Relaxed structures from a DFT study of an adlayer of NO on Al-terminated θ-CuAl2(001)

They can include metastable forms and reference structures, such as a clean host or a free molecule. Learned potentials proposed many of the starting structures, and made any amorphous part.

A slab (Al64Cu24N6O6), relaxed in rev-vdW-DF2 with the first 48 atoms held:
100
Lattice="12.0884 0 0 0 12.0884 0 0 0 22.5" pbc="T T F"
Al 3.979 0.957 6
Al 10.023 0.957 6
Al 0.957 2.065 6
Al 7.001 2.065 6
Al 5.088 3.979 6
Al 11.132 3.979 6
Al 2.065 5.088 6
Al 8.11 5.088 6
Al 3.979 7.001 6
Al 10.023 7.001 6
Al 0.957 8.11 6
Al 7.001 8.11 6
Al 5.088 10.023 6
Al 11.132 10.023 6
Al 2.065 11.132 6
Al 8.11 11.132 6
Cu 0 0 7.218
Cu 6.044 0 7.218
Cu 3.022 3.022 7.218
Cu 9.066 3.022 7.218
Cu 0 6.044 7.218
Cu 6.044 6.044 7.218
Cu 3.022 9.066 7.218
Cu 9.066 9.066 7.218
Al 2.065 0.957 8.435
Al 8.11 0.957 8.435
Al 5.088 2.065 8.435
Al 11.132 2.065 8.435
Al 0.957 3.979 8.435
Al 7.001 3.979 8.435
Al 3.979 5.088 8.435
Al 10.023 5.088 8.435
Al 2.065 7.001 8.435
Al 8.11 7.001 8.435
Al 5.088 8.11 8.435
Al 11.132 8.11 8.435
Al 0.957 10.023 8.435
Al 7.001 10.023 8.435
Al 3.979 11.132 8.435
Al 10.023 11.132 8.435
Cu 0 0 9.653
Cu 6.044 0 9.653
Cu 3.022 3.022 9.653
Cu 9.066 3.022 9.653
Cu 0 6.044 9.653
Cu 6.044 6.044 9.653
Cu 3.022 9.066 9.653
Cu 9.066 9.066 9.653
Al 10.032 0.944 10.793
Al 3.968 1.02 10.831
Al 0.989 2.042 10.818
Al 7.031 2.095 10.779
Al 5.041 3.984 10.803
Al 11.155 3.981 10.768
Al 8.126 5.04 10.782
Al 2.059 5.094 10.817
Al 4 7.007 10.837
Al 9.958 7.009 10.844
Al 0.978 8.138 10.771
Al 7.004 8.099 10.799
Al 5.106 10.046 10.8
Al 11.126 10.013 10.756
Al 2.117 11.137 10.774
Al 8.092 11.131 10.799
Cu 0.005 12.066 12.032
Cu 6.051 0.145 12.073
Cu 9.212 2.985 12.139
Cu 6.128 5.907 12.105
Cu 12.037 6.141 12.076
Cu 2.895 3.052 12.226
Cu 3.168 9.091 12.243
Cu 9.01 9.157 12.255
Al 11.182 8.199 13.088
Al 10.546 4.692 13.412
Al 1.661 7.561 13.401
Al 1.46 10.56 13.413
Al 4.635 10.668 13.444
Al 10.579 10.778 13.389
Al 4.566 1.543 13.505
Al 10.636 1.52 13.503
Al 7.599 1.6 13.465
Al 4.547 4.522 13.477
Al 1.444 4.634 13.491
Al 7.765 4.639 13.521
Al 4.646 7.48 13.489
Al 7.585 7.511 13.474
Al 7.516 10.704 13.506
Al 1.466 1.506 13.57
N 2.274 12.04 14.236
N 8.313 0.101 14.301
N 5.369 3.054 14.271
O 6.913 3.126 14.302
O 12.027 3.862 14.27
N 2.308 6.082 14.316
N 6.1 8.319 14.295
O 6.073 9.842 14.332
O 3.802 12.085 14.319
O 9.85 0.059 14.401
N 12.065 2.338 14.363
O 3.833 6.014 14.352

A slab (Al64Cu24N6O6), relaxed in rev-vdW-DF2 with the first 48 atoms held:
100
Lattice="12.0884 0 0 0 12.0884 0 0 0 22.5" pbc="T T F"
Al 3.979 0.957 6
Al 10.023 0.957 6
Al 0.957 2.065 6
Al 7.001 2.065 6
Al 5.088 3.979 6
Al 11.132 3.979 6
Al 2.065 5.088 6
Al 8.11 5.088 6
Al 3.979 7.001 6
Al 10.023 7.001 6
Al 0.957 8.11 6
Al 7.001 8.11 6
Al 5.088 10.023 6
Al 11.132 10.023 6
Al 2.065 11.132 6
Al 8.11 11.132 6
Cu 0 0 7.218
Cu 6.044 0 7.218
Cu 3.022 3.022 7.218
Cu 9.066 3.022 7.218
Cu 0 6.044 7.218
Cu 6.044 6.044 7.218
Cu 3.022 9.066 7.218
Cu 9.066 9.066 7.218
Al 2.065 0.957 8.435
Al 8.11 0.957 8.435
Al 5.088 2.065 8.435
Al 11.132 2.065 8.435
Al 0.957 3.979 8.435
Al 7.001 3.979 8.435
Al 3.979 5.088 8.435
Al 10.023 5.088 8.435
Al 2.065 7.001 8.435
Al 8.11 7.001 8.435
Al 5.088 8.11 8.435
Al 11.132 8.11 8.435
Al 0.957 10.023 8.435
Al 7.001 10.023 8.435
Al 3.979 11.132 8.435
Al 10.023 11.132 8.435
Cu 0 0 9.653
Cu 6.044 0 9.653
Cu 3.022 3.022 9.653
Cu 9.066 3.022 9.653
Cu 0 6.044 9.653
Cu 6.044 6.044 9.653
Cu 3.022 9.066 9.653
Cu 9.066 9.066 9.653
Al 3.952 0.993 10.813
Al 10.011 0.972 10.824
Al 0.997 2.037 10.838
Al 7.031 2.087 10.771
Al 5.052 3.968 10.775
Al 11.147 3.971 10.782
Al 2.072 5.069 10.809
Al 8.14 5.075 10.791
Al 3.967 7.016 10.823
Al 9.997 7.038 10.812
Al 0.987 8.133 10.772
Al 7.041 8.081 10.837
Al 5.103 10.015 10.783
Al 11.095 10.011 10.774
Al 2.095 11.118 10.791
Al 8.116 11.114 10.809
Cu 6.04 0.069 12.034
Cu 6.039 5.984 12.046
Cu 12.086 6.113 12.034
Cu 12.082 12.026 12.046
Cu 2.989 3.044 12.3
Cu 9.115 3.051 12.256
Cu 3.071 9.094 12.255
Cu 9.031 9.089 12.3
Al 10.636 4.619 13.423
Al 4.59 10.666 13.423
Al 4.639 1.54 13.466
Al 10.63 1.486 13.477
Al 7.499 1.563 13.486
Al 7.511 4.546 13.488
Al 1.454 4.612 13.494
Al 4.608 4.552 13.466
Al 4.586 7.529 13.477
Al 1.458 7.606 13.484
Al 10.683 7.586 13.465
Al 1.466 10.588 13.488
Al 10.651 10.598 13.466
Al 7.497 10.657 13.494
Al 1.469 1.501 13.563
Al 7.513 7.546 13.563
O 3.821 0.022 14.307
O 9.829 -0.001 14.308
N 8.307 0.064 14.271
N 12.058 2.314 14.336
O 12.062 3.842 14.344
O 3.785 6.041 14.307
N 8.345 6.032 14.281
N 2.264 6.107 14.271
O 9.866 6.067 14.306
N 6.012 8.359 14.335
O 6.017 9.887 14.344
N 2.299 12.074 14.281

A slab (Al64Cu24N8O8), relaxed in rev-vdW-DF2 with the first 48 atoms held:
104
Lattice="12.0884 0 0 0 12.0884 0 0 0 22.5" pbc="T T F"
Al 3.979 0.957 6
Al 10.023 0.957 6
Al 0.957 2.065 6
Al 7.001 2.065 6
Al 5.088 3.979 6
Al 11.132 3.979 6
Al 2.065 5.088 6
Al 8.11 5.088 6
Al 3.979 7.001 6
Al 10.023 7.001 6
Al 0.957 8.11 6
Al 7.001 8.11 6
Al 5.088 10.023 6
Al 11.132 10.023 6
Al 2.065 11.132 6
Al 8.11 11.132 6
Cu 0 0 7.218
Cu 6.044 0 7.218
Cu 3.022 3.022 7.218
Cu 9.066 3.022 7.218
Cu 0 6.044 7.218
Cu 6.044 6.044 7.218
Cu 3.022 9.066 7.218
Cu 9.066 9.066 7.218
Al 2.065 0.957 8.435
Al 8.11 0.957 8.435
Al 5.088 2.065 8.435
Al 11.132 2.065 8.435
Al 0.957 3.979 8.435
Al 7.001 3.979 8.435
Al 3.979 5.088 8.435
Al 10.023 5.088 8.435
Al 2.065 7.001 8.435
Al 8.11 7.001 8.435
Al 5.088 8.11 8.435
Al 11.132 8.11 8.435
Al 0.957 10.023 8.435
Al 7.001 10.023 8.435
Al 3.979 11.132 8.435
Al 10.023 11.132 8.435
Cu 0 0 9.653
Cu 6.044 0 9.653
Cu 3.022 3.022 9.653
Cu 9.066 3.022 9.653
Cu 0 6.044 9.653
Cu 6.044 6.044 9.653
Cu 3.022 9.066 9.653
Cu 9.066 9.066 9.653
Al 3.976 0.998 10.808
Al 10.018 0.994 10.818
Al 1.003 2.066 10.813
Al 7.033 2.08 10.816
Al 5.048 3.975 10.814
Al 11.114 3.959 10.786
Al 8.1 5.039 10.832
Al 2.074 5.051 10.807
Al 3.973 7.032 10.815
Al 9.998 7.018 10.79
Al 0.986 8.122 10.808
Al 7.049 8.107 10.834
Al 5.063 10.01 10.809
Al 11.093 10.023 10.808
Al 2.078 11.103 10.814
Al 8.12 11.1 10.804
Cu 0.005 0.004 12.019
Cu 6.048 0.004 12.011
Cu 6.04 6.041 12.024
Cu 12.084 6.042 12.006
Cu 3.027 3.026 12.302
Cu 9.078 3.027 12.296
Cu 3.028 9.069 12.288
Cu 9.078 9.078 12.296
Al 10.657 7.506 13.443
Al 1.45 1.469 13.511
Al 4.583 1.452 13.505
Al 7.505 1.461 13.5
Al 10.629 1.461 13.505
Al 1.471 4.59 13.501
Al 4.61 4.591 13.519
Al 10.656 4.591 13.451
Al 1.475 7.509 13.487
Al 4.599 7.498 13.505
Al 1.462 10.627 13.501
Al 4.582 10.636 13.493
Al 7.503 10.64 13.502
Al 10.64 10.63 13.508
Al 7.543 4.589 13.572
Al 7.538 7.516 13.562
N 8.319 0.009 14.321
N 12.076 2.291 14.32
N 6.059 3.754 14.32
N 2.281 6.055 14.304
N 8.409 6.059 14.319
N 6.041 8.339 14.306
O 12.084 8.284 14.344
N 0.009 9.804 14.317
O 6.044 9.852 14.345
N 3.761 12.083 14.314
O 9.835 12.084 14.35
O 2.247 0.008 14.351
O 6.038 2.24 14.351
O 0 3.811 14.354
O 3.793 6.042 14.364
O 9.93 6.047 14.351

A slab (Al64Cu24N8O8), relaxed in rev-vdW-DF2 with the first 48 atoms held:
104
Lattice="12.0884 0 0 0 12.0884 0 0 0 22.5" pbc="T T F"
Al 3.979 0.957 6
Al 10.023 0.957 6
Al 0.957 2.065 6
Al 7.001 2.065 6
Al 5.088 3.979 6
Al 11.132 3.979 6
Al 2.065 5.088 6
Al 8.11 5.088 6
Al 3.979 7.001 6
Al 10.023 7.001 6
Al 0.957 8.11 6
Al 7.001 8.11 6
Al 5.088 10.023 6
Al 11.132 10.023 6
Al 2.065 11.132 6
Al 8.11 11.132 6
Cu 0 0 7.218
Cu 6.044 0 7.218
Cu 3.022 3.022 7.218
Cu 9.066 3.022 7.218
Cu 0 6.044 7.218
Cu 6.044 6.044 7.218
Cu 3.022 9.066 7.218
Cu 9.066 9.066 7.218
Al 2.065 0.957 8.435
Al 8.11 0.957 8.435
Al 5.088 2.065 8.435
Al 11.132 2.065 8.435
Al 0.957 3.979 8.435
Al 7.001 3.979 8.435
Al 3.979 5.088 8.435
Al 10.023 5.088 8.435
Al 2.065 7.001 8.435
Al 8.11 7.001 8.435
Al 5.088 8.11 8.435
Al 11.132 8.11 8.435
Al 0.957 10.023 8.435
Al 7.001 10.023 8.435
Al 3.979 11.132 8.435
Al 10.023 11.132 8.435
Cu 0 0 9.653
Cu 6.044 0 9.653
Cu 3.022 3.022 9.653
Cu 9.066 3.022 9.653
Cu 0 6.044 9.653
Cu 6.044 6.044 9.653
Cu 3.022 9.066 9.653
Cu 9.066 9.066 9.653
Al 3.946 0.978 10.792
Al 10.04 0.963 10.782
Al 1.019 2.056 10.841
Al 7.009 2.075 10.796
Al 11.121 3.936 10.776
Al 5.054 3.995 10.818
Al 8.13 5.046 10.793
Al 2.051 5.072 10.834
Al 3.992 7.016 10.838
Al 10.006 7.051 10.784
Al 0.98 8.108 10.819
Al 7.053 8.123 10.828
Al 5.066 10.004 10.787
Al 11.111 10.027 10.8
Al 2.064 11.081 10.833
Al 8.096 11.12 10.776
Cu 6.015 0.005 12.006
Cu 0.017 12.084 12.029
Cu 6.169 6.045 12.068
Cu 11.964 6.043 12.05
Cu 9.079 2.901 12.195
Cu 9.077 9.204 12.206
Cu 3.03 3.044 12.306
Cu 3.032 9.066 12.291
Al 10.574 4.534 13.423
Al 10.65 1.44 13.493
Al 4.606 1.472 13.453
Al 7.504 1.454 13.484
Al 7.595 4.518 13.485
Al 1.446 4.584 13.503
Al 4.62 4.584 13.499
Al 1.461 7.508 13.479
Al 4.592 7.509 13.491
Al 10.571 7.561 13.473
Al 4.597 10.642 13.45
Al 7.498 10.634 13.487
Al 10.665 10.633 13.517
Al 1.481 1.486 13.58
Al 7.564 7.551 13.555
Al 1.502 10.629 13.579
N 2.351 0.021 14.33
N 8.316 0.003 14.298
N 12.064 2.301 14.332
N 6.098 3.764 14.287
O 12.036 3.826 14.325
O 9.113 5.242 14.325
O 3.785 6.036 14.324
N 2.267 6.05 14.307
N 9.096 6.779 14.291
N 6.043 8.342 14.292
O 12.068 8.272 14.317
N 0.019 9.79 14.331
O 9.83 12.078 14.346
O 3.873 0.01 14.353
O 6.042 2.239 14.357
O 6.029 9.861 14.351

A slab (Al64Cu24N8O8), relaxed in rev-vdW-DF2 with the first 48 atoms held:
104
Lattice="12.0884 0 0 0 12.0884 0 0 0 22.5" pbc="T T F"
Al 3.979 0.957 6
Al 10.023 0.957 6
Al 0.957 2.065 6
Al 7.001 2.065 6
Al 5.088 3.979 6
Al 11.132 3.979 6
Al 2.065 5.088 6
Al 8.11 5.088 6
Al 3.979 7.001 6
Al 10.023 7.001 6
Al 0.957 8.11 6
Al 7.001 8.11 6
Al 5.088 10.023 6
Al 11.132 10.023 6
Al 2.065 11.132 6
Al 8.11 11.132 6
Cu 0 0 7.218
Cu 6.044 0 7.218
Cu 3.022 3.022 7.218
Cu 9.066 3.022 7.218
Cu 0 6.044 7.218
Cu 6.044 6.044 7.218
Cu 3.022 9.066 7.218
Cu 9.066 9.066 7.218
Al 2.065 0.957 8.435
Al 8.11 0.957 8.435
Al 5.088 2.065 8.435
Al 11.132 2.065 8.435
Al 0.957 3.979 8.435
Al 7.001 3.979 8.435
Al 3.979 5.088 8.435
Al 10.023 5.088 8.435
Al 2.065 7.001 8.435
Al 8.11 7.001 8.435
Al 5.088 8.11 8.435
Al 11.132 8.11 8.435
Al 0.957 10.023 8.435
Al 7.001 10.023 8.435
Al 3.979 11.132 8.435
Al 10.023 11.132 8.435
Cu 0 0 9.653
Cu 6.044 0 9.653
Cu 3.022 3.022 9.653
Cu 9.066 3.022 9.653
Cu 0 6.044 9.653
Cu 6.044 6.044 9.653
Cu 3.022 9.066 9.653
Cu 9.066 9.066 9.653
Al 3.956 0.975 10.788
Al 10.021 0.995 10.822
Al 1.012 2.059 10.838
Al 7.031 2.084 10.81
Al 5.049 3.982 10.814
Al 11.121 3.955 10.782
Al 8.103 5.042 10.835
Al 2.079 5.058 10.801
Al 3.978 7.04 10.82
Al 10.001 7.019 10.788
Al 0.987 8.128 10.812
Al 7.057 8.103 10.838
Al 5.076 9.999 10.784
Al 11.093 10.026 10.814
Al 2.057 11.085 10.833
Al 8.123 11.101 10.804
Cu 0.001 0.001 12.028
Cu 6.043 0.001 12.002
Cu 0.002 6.048 12.002
Cu 6.046 6.048 12.028
Cu 3.039 3.039 12.298
Cu 9.084 3.031 12.293
Cu 3.039 9.077 12.293
Cu 9.084 9.082 12.297
Al 4.61 1.46 13.44
Al 10.651 4.603 13.441
Al 10.656 7.507 13.439
Al 4.609 10.645 13.446
Al 7.522 1.466 13.487
Al 10.645 1.46 13.511
Al 1.472 4.597 13.496
Al 4.616 4.592 13.522
Al 1.479 7.51 13.487
Al 4.601 7.505 13.51
Al 7.516 10.64 13.498
Al 10.66 10.637 13.522
Al 1.488 1.484 13.568
Al 7.543 4.584 13.575
Al 7.531 7.526 13.57
Al 1.496 10.633 13.572
N 2.353 0.02 14.32
O 3.874 0.008 14.346
N 8.326 0.012 14.309
O 6.038 2.224 14.342
N 12.081 2.314 14.316
N 6.059 3.744 14.327
O 12.082 3.832 14.343
N 2.283 6.057 14.31
N 8.398 6.063 14.321
O 9.92 6.052 14.345
O 12.083 8.269 14.343
N 6.035 8.358 14.316
N 0.015 9.787 14.325
O 9.84 -0.001 14.363
O 3.795 6.043 14.361
O 6.039 9.877 14.351

A slab (Al64Cu24N10O10), relaxed in rev-vdW-DF2 with the first 48 atoms held:
108
Lattice="12.0884 0 0 0 12.0884 0 0 0 22.5" pbc="T T F"
Al 3.979 0.957 6
Al 10.023 0.957 6
Al 0.957 2.065 6
Al 7.001 2.065 6
Al 5.088 3.979 6
Al 11.132 3.979 6
Al 2.065 5.088 6
Al 8.11 5.088 6
Al 3.979 7.001 6
Al 10.023 7.001 6
Al 0.957 8.11 6
Al 7.001 8.11 6
Al 5.088 10.023 6
Al 11.132 10.023 6
Al 2.065 11.132 6
Al 8.11 11.132 6
Cu 0 0 7.218
Cu 6.044 0 7.218
Cu 3.022 3.022 7.218
Cu 9.066 3.022 7.218
Cu 0 6.044 7.218
Cu 6.044 6.044 7.218
Cu 3.022 9.066 7.218
Cu 9.066 9.066 7.218
Al 2.065 0.957 8.435
Al 8.11 0.957 8.435
Al 5.088 2.065 8.435
Al 11.132 2.065 8.435
Al 0.957 3.979 8.435
Al 7.001 3.979 8.435
Al 3.979 5.088 8.435
Al 10.023 5.088 8.435
Al 2.065 7.001 8.435
Al 8.11 7.001 8.435
Al 5.088 8.11 8.435
Al 11.132 8.11 8.435
Al 0.957 10.023 8.435
Al 7.001 10.023 8.435
Al 3.979 11.132 8.435
Al 10.023 11.132 8.435
Cu 0 0 9.653
Cu 6.044 0 9.653
Cu 3.022 3.022 9.653
Cu 9.066 3.022 9.653
Cu 0 6.044 9.653
Cu 6.044 6.044 9.653
Cu 3.022 9.066 9.653
Cu 9.066 9.066 9.653
Al 3.945 0.936 10.792
Al 6.977 2.024 10.791
Al 0.968 2.081 10.802
Al 5.074 3.983 10.81
Al 2.052 5.055 10.799
Al 8.089 5.116 10.807
Al 4.018 6.975 10.811
Al 10.049 7.038 10.803
Al 7.026 8.104 10.815
Al 11.108 10.027 10.81
Al 5.107 10.054 10.788
Al 8.125 11.126 10.783
Al 10.055 1 10.881
Al 11.078 4.034 10.905
Al 1.003 8.096 10.893
Al 2.008 11.084 10.886
Cu 9.002 3.032 11.971
Cu 3.095 9.038 11.97
Cu 12.062 0.006 12.084
Cu 6.056 6.04 12.101
Cu 0.023 6.067 12.085
Cu 6.021 12.075 12.091
Cu 3.052 3.012 12.231
Cu 9.083 9.046 12.248
Al 1.57 1.399 13.41
Al 4.525 1.422 13.468
Al 1.546 4.583 13.483
Al 4.474 4.633 13.493
Al 10.582 7.431 13.488
Al 7.623 7.458 13.495
Al 7.596 10.637 13.461
Al 10.533 10.654 13.485
Al 10.738 1.474 13.717
Al 4.74 10.609 13.734
Al 7.376 1.489 13.778
N 8.452 3.045 13.822
Al 7.375 4.596 13.849
Al 4.714 7.506 13.828
Al 1.342 7.596 13.812
N 3.634 9.069 13.828
Al 10.756 4.452 13.995
Al 1.351 10.575 13.979
N 2.314 6.104 14.209
N 2.397 12.048 14.22
N 8.333 0.021 14.305
N 9.812 5.976 14.328
O 9.853 0.023 14.437
O 0.221 2.171 14.413
N 5.825 3.775 14.408
N 6.266 8.297 14.418
O 6.261 9.82 14.449
O 5.823 2.255 14.483
O 9.799 2.92 14.482
N 0.272 3.687 14.465
O 8.3 6.032 14.512
O 3.812 6.065 14.513
O 11.854 8.302 14.502
O 2.298 9.065 14.512
N 11.841 9.818 14.463
O 3.901 12.066 14.502

A slab (Al64Cu24N10O10), relaxed in rev-vdW-DF2 with the first 48 atoms held:
108
Lattice="12.0884 0 0 0 12.0884 0 0 0 22.5" pbc="T T F"
Al 3.979 0.957 6
Al 10.023 0.957 6
Al 0.957 2.065 6
Al 7.001 2.065 6
Al 5.088 3.979 6
Al 11.132 3.979 6
Al 2.065 5.088 6
Al 8.11 5.088 6
Al 3.979 7.001 6
Al 10.023 7.001 6
Al 0.957 8.11 6
Al 7.001 8.11 6
Al 5.088 10.023 6
Al 11.132 10.023 6
Al 2.065 11.132 6
Al 8.11 11.132 6
Cu 0 0 7.218
Cu 6.044 0 7.218
Cu 3.022 3.022 7.218
Cu 9.066 3.022 7.218
Cu 0 6.044 7.218
Cu 6.044 6.044 7.218
Cu 3.022 9.066 7.218
Cu 9.066 9.066 7.218
Al 2.065 0.957 8.435
Al 8.11 0.957 8.435
Al 5.088 2.065 8.435
Al 11.132 2.065 8.435
Al 0.957 3.979 8.435
Al 7.001 3.979 8.435
Al 3.979 5.088 8.435
Al 10.023 5.088 8.435
Al 2.065 7.001 8.435
Al 8.11 7.001 8.435
Al 5.088 8.11 8.435
Al 11.132 8.11 8.435
Al 0.957 10.023 8.435
Al 7.001 10.023 8.435
Al 3.979 11.132 8.435
Al 10.023 11.132 8.435
Cu 0 0 9.653
Cu 6.044 0 9.653
Cu 3.022 3.022 9.653
Cu 9.066 3.022 9.653
Cu 0 6.044 9.653
Cu 6.044 6.044 9.653
Cu 3.022 9.066 9.653
Cu 9.066 9.066 9.653
Al 3.946 0.944 10.797
Al 10.038 0.939 10.814
Al 0.99 2.039 10.814
Al 5.076 3.964 10.801
Al 11.143 3.979 10.772
Al 2.052 5.056 10.797
Al 3.992 6.973 10.785
Al 10.004 7.005 10.78
Al 7.025 8.098 10.814
Al 5.078 10.035 10.787
Al 11.118 10.005 10.812
Al 8.083 11.099 10.794
Al 7.036 2.001 10.919
Al 8.048 5.052 10.903
Al 0.991 8.052 10.917
Al 1.99 11.088 10.914
Cu 9.088 3.029 11.979
Cu 3.063 8.991 11.975
Cu 12.019 0.001 12.107
Cu 12.043 5.987 12.079
Cu 5.998 6.077 12.089
Cu 5.955 12.035 12.082
Cu 3.032 3.043 12.235
Cu 9.053 9.054 12.244
Al 1.581 1.423 13.438
Al 7.549 10.655 13.45
Al 4.507 1.408 13.487
Al 1.505 4.604 13.477
Al 4.455 4.65 13.476
Al 7.586 7.461 13.491
Al 10.547 7.455 13.465
Al 10.476 10.669 13.509
Al 7.419 1.599 13.768
N 9.696 2.946 13.818
Al 7.412 4.525 13.768
Al 10.758 4.517 13.805
Al 4.695 7.518 13.839
Al 1.342 7.62 13.781
N 3.616 9.083 13.831
Al 4.717 10.627 13.776
Al 10.774 1.399 13.905
Al 1.334 10.591 13.98
N 2.477 12.007 14.055
N 8.322 0.068 14.193
N 5.822 3.783 14.343
N 9.804 5.995 14.328
N 2.23 6.099 14.287
N 0.246 2.226 14.431
O 8.284 6.004 14.429
N 6.247 8.309 14.431
N 11.82 9.827 14.444
O 5.816 2.262 14.46
O 8.355 3.059 14.502
O 0.217 3.744 14.485
O 3.747 6.076 14.469
O 11.842 8.309 14.456
O 2.28 9.082 14.521
O 6.248 9.832 14.48
O 3.93 12.082 14.599
O 9.802 12.073 14.573

A slab (Al64Cu24N10O10), relaxed in rev-vdW-DF2 with the first 48 atoms held:
108
Lattice="12.0884 0 0 0 12.0884 0 0 0 22.5" pbc="T T F"
Al 3.979 0.957 6
Al 10.023 0.957 6
Al 0.957 2.065 6
Al 7.001 2.065 6
Al 5.088 3.979 6
Al 11.132 3.979 6
Al 2.065 5.088 6
Al 8.11 5.088 6
Al 3.979 7.001 6
Al 10.023 7.001 6
Al 0.957 8.11 6
Al 7.001 8.11 6
Al 5.088 10.023 6
Al 11.132 10.023 6
Al 2.065 11.132 6
Al 8.11 11.132 6
Cu 0 0 7.218
Cu 6.044 0 7.218
Cu 3.022 3.022 7.218
Cu 9.066 3.022 7.218
Cu 0 6.044 7.218
Cu 6.044 6.044 7.218
Cu 3.022 9.066 7.218
Cu 9.066 9.066 7.218
Al 2.065 0.957 8.435
Al 8.11 0.957 8.435
Al 5.088 2.065 8.435
Al 11.132 2.065 8.435
Al 0.957 3.979 8.435
Al 7.001 3.979 8.435
Al 3.979 5.088 8.435
Al 10.023 5.088 8.435
Al 2.065 7.001 8.435
Al 8.11 7.001 8.435
Al 5.088 8.11 8.435
Al 11.132 8.11 8.435
Al 0.957 10.023 8.435
Al 7.001 10.023 8.435
Al 3.979 11.132 8.435
Al 10.023 11.132 8.435
Cu 0 0 9.653
Cu 6.044 0 9.653
Cu 3.022 3.022 9.653
Cu 9.066 3.022 9.653
Cu 0 6.044 9.653
Cu 6.044 6.044 9.653
Cu 3.022 9.066 9.653
Cu 9.066 9.066 9.653
Al 3.942 0.946 10.791
Al 10.046 0.931 10.802
Al 0.99 2.046 10.811
Al 5.076 3.972 10.814
Al 11.13 3.985 10.784
Al 2.04 5.059 10.789
Al 4.002 6.973 10.804
Al 9.988 6.992 10.789
Al 7.033 8.091 10.813
Al 5.084 10.032 10.784
Al 11.121 10.018 10.814
Al 8.085 11.104 10.787
Al 7.029 2.011 10.918
Al 8.041 5.048 10.902
Al 0.985 8.056 10.916
Al 1.999 11.093 10.902
Cu 9.106 2.964 11.977
Cu 3.06 9.009 11.975
Cu 12.041 0.018 12.106
Cu 12.004 5.993 12.075
Cu 5.995 6.063 12.106
Cu 5.959 12.037 12.075
Cu 3.041 3.049 12.236
Cu 9.081 9.094 12.236
Al 4.503 1.408 13.469
Al 1.571 1.453 13.455
Al 1.521 4.625 13.452
Al 4.463 4.65 13.506
Al 7.615 7.499 13.456
Al 10.547 7.451 13.467
Al 7.563 10.67 13.451
Al 10.503 10.691 13.507
Al 7.409 1.604 13.747
Al 1.362 7.646 13.746
Al 10.753 1.478 13.847
N 9.666 3.043 13.832
Al 10.771 4.581 13.76
Al 4.709 7.524 13.849
N 3.62 9.087 13.832
Al 4.725 10.626 13.76
Al 7.37 4.559 14.016
Al 1.325 10.604 14.013
N 8.474 5.998 14.129
N 2.431 12.043 14.13
N 8.314 0.084 14.214
N 2.27 6.128 14.213
N 0.221 2.286 14.407
N 6.266 8.331 14.409
O 9.812 0.041 14.51
O 5.805 2.252 14.453
O 8.332 3.052 14.531
O 0.211 3.81 14.476
N 5.771 3.775 14.468
O 3.768 6.086 14.512
O 11.847 8.296 14.452
O 2.285 9.095 14.527
N 11.814 9.819 14.467
O 6.254 9.855 14.476
O 9.953 6.034 14.559
O 3.909 12.079 14.561

A slab (Al64Cu24N10O10), relaxed in rev-vdW-DF2 with the first 48 atoms held:
108
Lattice="12.0884 0 0 0 12.0884 0 0 0 22.5" pbc="T T F"
Al 3.979 0.957 6
Al 10.023 0.957 6
Al 0.957 2.065 6
Al 7.001 2.065 6
Al 5.088 3.979 6
Al 11.132 3.979 6
Al 2.065 5.088 6
Al 8.11 5.088 6
Al 3.979 7.001 6
Al 10.023 7.001 6
Al 0.957 8.11 6
Al 7.001 8.11 6
Al 5.088 10.023 6
Al 11.132 10.023 6
Al 2.065 11.132 6
Al 8.11 11.132 6
Cu 0 0 7.218
Cu 6.044 0 7.218
Cu 3.022 3.022 7.218
Cu 9.066 3.022 7.218
Cu 0 6.044 7.218
Cu 6.044 6.044 7.218
Cu 3.022 9.066 7.218
Cu 9.066 9.066 7.218
Al 2.065 0.957 8.435
Al 8.11 0.957 8.435
Al 5.088 2.065 8.435
Al 11.132 2.065 8.435
Al 0.957 3.979 8.435
Al 7.001 3.979 8.435
Al 3.979 5.088 8.435
Al 10.023 5.088 8.435
Al 2.065 7.001 8.435
Al 8.11 7.001 8.435
Al 5.088 8.11 8.435
Al 11.132 8.11 8.435
Al 0.957 10.023 8.435
Al 7.001 10.023 8.435
Al 3.979 11.132 8.435
Al 10.023 11.132 8.435
Cu 0 0 9.653
Cu 6.044 0 9.653
Cu 3.022 3.022 9.653
Cu 9.066 3.022 9.653
Cu 0 6.044 9.653
Cu 6.044 6.044 9.653
Cu 3.022 9.066 9.653
Cu 9.066 9.066 9.653
Al 10.04 0.937 10.804
Al 3.985 0.98 10.799
Al 0.993 2.051 10.826
Al 5.076 3.976 10.798
Al 11.163 4.007 10.784
Al 2.096 5.095 10.784
Al 10.007 7.001 10.789
Al 0.934 8.076 10.785
Al 7.015 8.123 10.802
Al 11.115 10.031 10.826
Al 8.094 11.09 10.786
Al 2.023 11.163 10.81
Al 7.052 2.038 10.904
Al 8.07 5.05 10.889
Al 4.027 7.061 10.895
Al 5.031 10.054 10.894
Cu 9.129 3.03 11.976
Cu 2.946 9.101 11.975
Cu 12.056 0.013 12.107
Cu 0.021 6.035 12.087
Cu 6.046 6.052 12.084
Cu 6.046 12.079 12.075
Cu 3.054 3.028 12.237
Cu 9.094 9.062 12.243
Al 1.622 1.428 13.489
Al 4.56 1.393 13.464
Al 1.544 4.59 13.482
Al 4.487 4.635 13.471
Al 7.638 7.449 13.462
Al 10.582 7.473 13.474
Al 7.591 10.661 13.453
Al 10.536 10.676 13.52
Al 4.734 10.49 13.713
Al 7.422 1.585 13.796
N 9.705 2.96 13.822
Al 7.409 4.531 13.783
Al 10.775 4.526 13.796
Al 1.333 7.514 13.818
Al 4.714 7.536 13.813
N 2.406 9.068 13.824
Al 10.784 1.413 13.886
Al 1.374 10.635 13.983
N 8.343 0.066 14.226
N 9.846 6.008 14.341
N 0.242 2.258 14.384
N 5.832 3.771 14.366
N 2.267 6.043 14.377
O 8.325 6 14.411
O 3.788 6.074 14.434
N 6.294 8.288 14.39
O 3.946 12 14.418
N 2.422 12.087 14.36
O 5.823 2.251 14.494
O 8.359 3.063 14.487
O 0.23 3.772 14.487
O 11.883 8.321 14.468
O 3.772 9.039 14.456
O 6.294 9.811 14.454
N 11.876 9.841 14.467
O 9.831 12.082 14.556
